Relaxed structures: amorphous Co50Nb20Ni15Si15

A learned potential made each cell by melting and quenching, and DFT then relaxed it at 0 K.

A cell of the glass, with its volume free (Co50Nb20Ni15Si15), relaxed in r2SCAN:
100
Lattice="10.7008 0 0 0 10.7008 0 0 0 10.7008" pbc="T T T"
Ni 10.123 8.905 0.021
Ni 6.424 0.041 0.16
Nb 8.671 4.195 0.191
Co 5.62 8.355 0.381
Ni 4.653 2.044 0.504
Co 4.691 5.954 0.451
Co 9.16 1.851 0.601
Co 0.736 7.077 0.599
Co 7.916 8.476 0.948
Si 6.868 2.219 0.962
Si 7.17 6.215 1.04
Co 0.987 2.966 1.054
Co 3.276 7.666 1.13
Si 1.596 9.378 1.277
Co 2.338 5.257 1.408
Co 2.939 0.674 1.671
Si 9.471 6.827 1.839
Nb 8.671 0.039 2.226
Co 4.221 9.534 2.181
Nb 5.88 4.295 2.303
Ni 0.166 5.057 2.303
Ni 5.617 1.003 2.382
Si 9.741 3.091 2.429
Co 5.719 7.327 2.389
Co 10.369 8.805 2.472
Si 6.406 9.581 2.451
Nb 0.636 0.845 2.61
Nb 3.153 3.037 2.639
Co 1.56 7.159 2.74
Co 8.314 5.153 2.904
Co 3.929 5.747 2.94
Co 7.685 2.429 2.965
Ni 1.973 9.565 3.522
Si 3.564 7.9 3.627
Co 0.866 3.046 3.772
Nb 8.079 8.252 3.99
Ni 10.279 6.768 4.051
Nb 3.92 0.446 4.168
Ni 6.985 0.271 4.313
Co 6.306 6.199 4.277
Co 5.674 2.358 4.362
Nb 1.963 5.305 4.529
Ni 5.546 8.693 4.504
Si 9.981 4.508 4.561
Ni 10.37 9.804 4.579
Co 7.318 3.998 4.73
Si 4.615 4.385 4.672
Nb 9.245 1.716 4.788
Co 1.432 0.861 4.981
Co 2.918 2.772 5.006
Co 1.44 7.796 5.076
Ni 4.171 6.602 5.344
Ni 8.435 6.085 5.396
Co 3.389 9.066 5.695
Co 8.359 10.266 6.295
Co 4.691 2.347 6.403
Nb 5.663 10.316 6.437
Si 10.528 0.345 6.509
Nb 0.791 3.018 6.452
Co 8.915 3.953 6.499
Co 0.14 5.7 6.466
Nb 9.876 8.108 6.454
Co 7.181 7.898 6.565
Si 3.065 0.74 6.654
Nb 7.102 2.113 6.687
Co 3.421 4.562 6.659
Nb 6.274 5.273 6.704
Co 1.381 9.446 6.855
Co 4.976 7.768 7.189
Nb 2.452 7.056 7.271
Co 8.692 6.172 7.755
Co 3.586 9.657 8.048
Ni 2.9 2.715 8.051
Co 1.371 0.786 8.195
Nb 9.431 1.825 8.335
Co 5.314 3.506 8.311
Co 1.676 4.884 8.252
Co 7.36 0.127 8.429
Co 10.101 9.922 8.438
Co 7.664 4.151 8.499
Ni 10.07 4.418 8.539
Co 4.275 5.531 8.615
Co 0.169 7.055 8.712
Co 8.303 8.508 8.692
Nb 4.767 1.06 8.807
Si 5.861 9.231 8.932
Nb 6.554 6.558 9.22
Si 7.099 2.191 9.379
Si 0.893 2.799 9.382
Co 4.106 7.789 9.443
Nb 1.669 9.052 9.435
Co 2.419 6.387 9.912
Co 2.504 1.257 10.184
Co 9.113 6.658 10.212
Si 8.676 10.539 10.228
Nb 3.266 3.845 10.284
Co 6.033 4.151 10.441
Co 0.557 4.962 10.453
Co 0.283 0.551 10.552
Ni 3.884 9.999 10.555

A cell of the glass, with its volume free (Co50Nb20Ni15Si15), relaxed in r2SCAN:
100
Lattice="10.6948 0 0 0 10.6948 0 0 0 10.6948" pbc="T T T"
Co 7.789 8.575 0.142
Ni 6.164 1.453 0.392
Si 4.85 3.338 0.436
Co 7.111 3.76 0.388
Co 9.481 3.853 0.536
Co 4.015 5.517 0.582
Co 5.77 7.303 0.603
Si 2.75 7.395 0.579
Co 10.442 1.489 0.7
Nb 8.178 6.247 0.831
Nb 1.571 9.888 0.871
Ni 4.229 9.211 1.036
Si 9.514 10.066 0.996
Co 1.048 3.618 1.209
Ni 8.304 1.778 1.449
Co 0.507 7.479 1.468
Nb 6.743 10.059 1.671
Nb 4.05 1.009 2.05
Co 3.242 3.616 2.115
Co 1.436 1.516 2.337
Si 10.319 5.353 2.26
Co 2.107 5.835 2.264
Co 9.018 8.225 2.339
Si 6.456 2.538 2.364
Nb 5.786 5.047 2.578
Co 4.226 6.959 2.631
Ni 10.114 2.785 2.748
Ni 8.234 4.281 2.667
Si 6.483 7.573 2.668
Nb 2.42 8.476 3.007
Ni 0.183 9.847 3.017
Co 8.712 0.17 3.086
Ni 4.811 9.412 3.402
Co 1.251 4.152 3.619
Co 6.309 0.73 3.745
Co 2.313 10.687 3.847
Ni 0.208 6.953 3.862
Co 4.945 2.943 3.957
Ni 8.117 2.347 4.087
Co 2.607 2.378 4.119
Co 7.227 9.029 4.084
Nb 8.276 6.457 4.174
Si 3.647 4.881 4.282
Si 9.381 9.012 4.536
Nb 10.511 1.266 4.68
Co 9.847 4.304 4.687
Co 4.22 0.795 4.82
Ni 2.68 6.908 4.784
Nb 5.294 7.218 5.124
Co 8.091 0.252 5.344
Si 7.64 4.17 5.39
Nb 1.001 8.888 5.527
Co 3.507 9.292 5.536
Si 0.956 5.613 5.58
Si 5.838 9.98 5.567
Ni 5.436 4.608 5.794
Co 1.965 0.875 6.009
Co 1.287 3.314 5.981
Nb 6.195 2.029 6.09
Co 9.796 6.958 6.098
Co 3.601 2.815 6.196
Co 8.749 2.312 6.497
Co 3.115 5.26 6.588
Nb 7.832 8.444 6.648
Co 7.437 6.005 6.835
Co 9.838 10.61 6.904
Nb 4.253 0.427 7.443
Si 0.152 1.971 7.432
Nb 9.784 4.571 7.361
Nb 3.082 7.761 7.375
Co 5.394 8.739 7.413
Co 7.228 0.144 7.577
Co 1.804 9.991 7.633
Co 5.227 6.222 7.677
Co 0.949 6.411 7.71
Co 6.968 3.917 7.779
Si 10.616 8.491 7.871
Si 1.735 4.193 8.114
Ni 2.301 1.851 8.331
Nb 4.498 3.639 8.286
Co 9.23 6.839 8.571
Co 6.263 1.876 8.772
Ni 8.637 9.293 8.773
Co 6.869 7.349 9.002
Co 2.994 5.885 9.119
Nb 8.766 2.409 9.191
Nb 0.151 0.061 9.341
Co 8.246 5.011 9.379
Co 0.412 3.003 9.546
Co 1.63 8.112 9.452
Co 4.332 7.82 9.555
Nb 5.946 9.878 9.622
Co 3.115 10.003 9.595
Co 5.845 5.337 9.839
Ni 4.122 1.421 9.947
Co 8.12 0.38 10.148
Nb 0.462 5.634 10.181
Co 2.735 3.754 10.264
Ni 10.099 8.285 10.344
Si 1.979 1.631 10.685

A cell of the glass, with its volume free (Co50Nb20Ni15Si15), relaxed in r2SCAN:
100
Lattice="10.6936 0 0 0 10.6936 0 0 0 10.6936" pbc="T T T"
Co 3.465 2.404 0.086
Co 1.512 7.964 0.122
Co 1.176 1.454 0.16
Co 7.957 4.41 0.204
Si 8.984 9.488 0.243
Ni 9.542 0.885 0.291
Co 5.924 7.112 0.253
Nb 3.527 5.103 0.447
Co 10.145 3.246 0.607
Si 5.112 0.73 0.847
Si 8.299 6.717 0.789
Nb 0.29 5.592 1.135
Si 1.836 3.269 1.549
Co 5.932 4.766 1.486
Ni 3.993 9.239 1.574
Nb 6.754 9.207 1.563
Nb 0.868 9.947 1.58
Ni 10.05 7.86 1.713
Nb 7.454 1.66 1.875
Co 2.809 0.843 2.114
Si 8.712 4.059 2.308
Ni 4.602 6.638 2.272
Nb 4.48 2.912 2.356
Nb 2.303 7.532 2.381
Nb 10.573 1.723 2.538
Ni 9.171 10.289 2.475
Co 6.977 6.459 2.705
Ni 2.667 5.013 2.894
Co 5.081 0.078 3.019
Co 0.19 4.119 3.189
Ni 6.716 3.851 3.518
Co 9.135 6.02 3.494
Co 8.33 8.288 3.456
Co 2.16 2.741 3.734
Co 0.711 6.394 3.797
Co 3.015 9.565 3.825
Co 0.415 8.853 3.852
Co 7.211 10.442 3.987
Co 1.227 0.455 4.122
Nb 5.526 8.326 4.065
Si 5.951 1.762 4.367
Nb 8.574 2.212 4.422
Ni 3.62 1.195 4.48
Co 3.454 6.713 4.478
Co 5.526 5.671 4.629
Co 4.284 3.618 4.72
Si 0.325 2.694 5.103
Co 7.516 7.087 5.219
Nb 9.275 9.896 5.213
Si 7.898 4.894 5.256
Nb 2.091 4.69 5.458
Co 10.2 4.848 5.49
Ni 9.917 7.324 5.488
Co 5.111 10.471 5.509
Si 1.547 7.661 5.593
Co 1.851 9.917 5.931
Ni 6.557 3.283 5.977
Co 3.87 8.616 5.987
Co 2.116 1.746 6.201
Co 7.306 0.836 6.253
Co 10.343 0.952 6.438
Co 6.752 9.088 6.384
Nb 4.528 2.042 6.824
Ni 4.712 4.663 6.839
Co 3.293 6.565 6.817
Nb 8.964 2.966 7.049
Co 8.856 5.831 7.176
Nb 6.166 6.56 7.247
Co 10.674 9.005 7.213
Co 0.623 6.207 7.303
Co 0.778 3.449 7.411
Co 8.518 8.048 7.361
Co 3.541 10.541 7.585
Si 1.228 0.24 7.945
Co 2.618 4.583 8.02
Si 6.03 10.413 8.066
Co 6.725 1.978 8.199
Nb 2.191 8.326 8.239
Co 4.773 8.38 8.192
Co 7.194 4.238 8.269
Nb 8.885 10.641 8.325
Co 2.499 2.08 8.605
Ni 4.561 3.568 8.919
Co 10.575 1.941 8.976
Co 4.09 6.171 8.986
Nb 9.832 4.687 9.161
Co 4.771 1.184 9.266
Ni 7.755 6.378 9.296
Nb 10.06 7.595 9.413
Ni 7.372 8.731 9.388
Si 1.525 6.006 9.473
Co 0.317 9.938 9.726
Si 8.34 2.429 9.793
Si 5.917 5.115 9.866
Co 1.448 3.719 9.99
Co 7.134 0.433 10.231
Ni 5.259 9.561 10.164
Nb 2.852 10.456 10.177
Si 3.77 7.828 10.481
Co 6.034 2.81 10.619

A cell of the glass, with its volume free (Co50Nb20Ni15Si15), relaxed in r2SCAN:
100
Lattice="10.7097 0 0 0 10.7097 0 0 0 10.7097" pbc="T T T"
Si 3.236 8.592 0.084
Co 8.405 9.465 0.062
Co 3.829 0.075 0.241
Ni 0.109 5.221 0.176
Nb 3.675 2.604 0.259
Co 5.828 4.904 0.361
Co 7.237 7.245 0.634
Co 9.933 7.788 0.556
Nb 5.861 9.467 0.786
Nb 0.473 2.384 0.915
Co 9.003 3.971 1.144
Co 1.806 0.232 1.314
Ni 2.184 4.368 1.299
Ni 6.994 2.977 1.412
Ni 3.345 6.658 1.502
Ni 1.324 8.5 1.618
Co 7.595 0.394 1.678
Co 10.087 10.473 1.661
Co 5.293 1.434 1.834
Si 1.056 6.284 1.904
Si 7.226 5.527 2.08
Co 9.393 6.218 2.154
Co 3.602 9.118 2.31
Co 9.137 1.99 2.416
Co 7.868 8.583 2.407
Nb 5.033 4.023 2.707
Ni 2.945 2.645 2.804
Co 10.682 4.339 2.834
Nb 5.405 7.459 2.814
Si 3.568 0.526 2.854
Si 10.091 8.457 2.859
Co 0.668 1.506 3.314
Co 5.941 10.187 3.266
Si 7.017 1.904 3.501
Co 8.13 4.088 3.532
Co 2.571 5.264 3.458
Nb 1.418 9.894 3.719
Si 2.894 7.574 3.9
Co 0.659 6.978 4.078
Nb 8.634 10.408 4.073
Si 1.44 3.518 4.335
Co 6.512 5.936 4.255
Co 4.951 1.627 4.361
Nb 8.749 6.945 4.529
Nb 9.69 2.532 4.768
Si 4.404 5.493 4.781
Ni 6.682 8.397 4.785
Ni 2.565 1.296 4.936
Ni 5.916 3.771 5.127
Nb 4.125 9.812 5.071
Co 10.355 9.1 5.225
Ni 3.474 3.495 5.298
Co 10.287 4.939 5.406
Co 6.572 10.678 5.562
Si 0.489 0.582 5.734
Si 7.949 4.66 5.709
Co 4.424 7.479 5.714
Co 7.444 2.102 5.819
Nb 2.107 5.842 6.022
Co 1.997 8.496 6.015
Co 9.057 0.514 6.515
Co 0.961 3.012 6.463
Co 10.539 7.169 6.488
Co 6.506 6.558 6.631
Nb 5.162 2.022 6.846
Nb 8.466 8.737 6.879
Si 5.827 8.826 6.95
Ni 4.566 4.948 7.063
Co 2.309 0.593 7.186
Co 9.284 3.422 7.15
Co 8.611 6.057 7.427
Ni 6.887 3.925 7.528
Co 0.264 9.668 7.468
Co 6.716 0.046 7.858
Nb 2.85 3.114 7.933
Nb 0.19 5.086 8.137
Si 1.318 7.637 8.101
Nb 3.995 7.392 8.215
Si 8.042 1.9 8.293
Nb 0.077 1.547 8.354
Co 2.54 5.542 8.458
Co 2.554 9.539 8.74
Si 4 0.756 8.781
Co 8.946 10.335 8.799
Co 6.13 5.777 8.891
Co 9.764 7.791 8.878
Co 7.035 8.063 9.003
Ni 5.092 3.462 9.088
Co 5.097 9.497 9.145
Ni 9.731 3.425 9.639
Co 1.97 1.19 9.737
Co 1.521 3.673 9.792
Co 7.395 3.521 9.866
Nb 8.539 5.797 9.971
Nb 6.308 1.17 10.177
Nb 0.485 9.756 10.153
Co 3.678 5.148 10.338
Co 1.584 7.09 10.251
Co 5.048 7.161 10.525
Ni 8.95 1.343 10.619
